Relaxed surfaces of C2BN (R3m)

Miller indices refer to the conventional cell with roughly a = 2.5 Å, c = 12.6 Å. A slab's termination, or an adsorbate's site, needn't be the most stable one. Unless it was free, the lattice is the bulk crystal's, which may come from another functional.

A (0001) slab (4 B, 8 C and 4 N atoms), relaxed in r2SCAN with the first 6 atoms held:
16
Lattice="2.5319 0 0 -1.2659 2.1927 0 0 0 28.4268" pbc="T T F"
C 0 0 11.282
B 0 0 12.91
N 1.266 0.731 13.451
C 1.266 0.731 14.975
C 0 1.462 15.475
B 0 1.462 17.103
C 0 0 6.8
C 1.266 0.731 7.002
B 1.266 0.731 8.719
N 0 1.462 9.246
C 0 1.462 10.789
N 0 0 17.629
C 0 0 19.198
C 1.266 0.731 19.639
B 1.266 0.731 21.461
N 0 1.462 21.704

A (11-20) slab (9 B, 18 C and 9 N atoms), relaxed in r2SCAN:
36
Lattice="4.3853 0 0 1.4618 4.1927 0 0 0 23.3075" pbc="T T F"
N 2.976 2.238 6.606
C 0.098 0.051 6.693
B 4.26 1.578 6.821
C 2.814 3.626 6.787
C 2.231 0.038 7.809
B 2.199 1.642 7.8
N 5.138 2.208 7.84
C 5.102 3.689 7.821
C 4.387 0.016 9.122
B 4.387 1.645 9.135
N 2.928 2.193 9.121
C 2.919 3.712 9.127
C 2.198 0.024 10.385
B 2.2 1.651 10.383
N 5.123 2.191 10.387
C 5.119 3.713 10.387
C 4.389 0.02 11.654
B 4.389 1.648 11.654
N 2.929 2.192 11.654
C 2.926 3.714 11.654
C 2.198 0.024 12.923
B 2.2 1.651 12.924
N 5.123 2.191 12.92
C 5.119 3.713 12.92
C 4.387 0.016 14.185
B 4.387 1.645 14.172
N 2.928 2.193 14.187
C 2.919 3.712 14.181
C 2.231 0.038 15.499
B 2.199 1.642 15.508
N 5.138 2.208 15.468
C 5.102 3.689 15.487
B 4.26 1.578 16.486
C 2.814 3.626 16.521
C 0.098 0.051 16.614
N 2.976 2.238 16.702

A (01-18) slab (8 B, 16 C and 8 N atoms), relaxed in r2SCAN with the first 12 atoms held:
32
Lattice="2.5319 0 0 0 7.195 0 0 0 23.4612" pbc="T T F"
C 0 0.974 10.443
C 1.266 1.859 10.423
B 0 4.589 10.468
N 1.266 5.499 10.483
C 0 0.077 11.701
B 1.266 2.807 11.746
C 1.266 6.387 11.721
N 0 3.717 11.76
B 0 1.025 13.024
N 1.266 1.935 13.038
C 0 4.605 12.999
C 1.266 5.49 12.979
C 0 7.192 6.736
C 1.266 6.499 6.84
B 0 1.429 7.415
C 1.266 5.222 7.573
N 1.266 1.998 7.832
C 0 4.648 7.993
C 1.266 2.773 9.093
C 0 3.658 9.115
N 0 0.033 9.287
B 1.266 6.503 9.368
C 1.266 2.95 14.035
C 0 3.638 14.102
N 0 0.149 14.385
B 1.266 6.393 14.403
C 0 1.032 15.531
N 1.266 5.558 15.667
C 1.266 1.551 15.985
B 0 4.947 16.048
B 1.266 2.959 16.71
N 0 3.663 16.813

A (01-15) slab (7 B, 14 C and 7 N atoms), relaxed in r2SCAN with the first 12 atoms held:
28
Lattice="2.5319 0 0 1.2659 5.5618 0 0 0 24.1672" pbc="T T F"
C 1.266 2.692 9.896
C 2.532 1.836 10.119
N 2.532 4.808 10.77
B 1.266 3.92 10.965
C 2.532 1.252 11.549
C 1.266 0.395 11.772
N 1.266 3.367 12.423
B 2.532 2.479 12.618
C 2.532 5.373 13.202
C 1.266 4.516 13.425
N 2.532 1.927 14.076
B 1.266 1.038 14.271
C 2.532 0.122 6.752
B 2.532 1.659 7.057
C 2.532 5.058 7.079
N 1.266 2.297 7.343
C 2.532 4.158 8.241
C 1.266 3.31 8.412
N 2.532 0.683 9.229
B 2.532 5.436 9.324
C 2.532 3.11 14.921
C 1.266 3.908 14.859
N 1.266 0.46 15.768
B 1.266 5.121 16.003
C 1.266 1.585 16.687
C 2.532 2.212 16.949
B 2.532 3.714 17.423
N 1.266 4.426 17.356
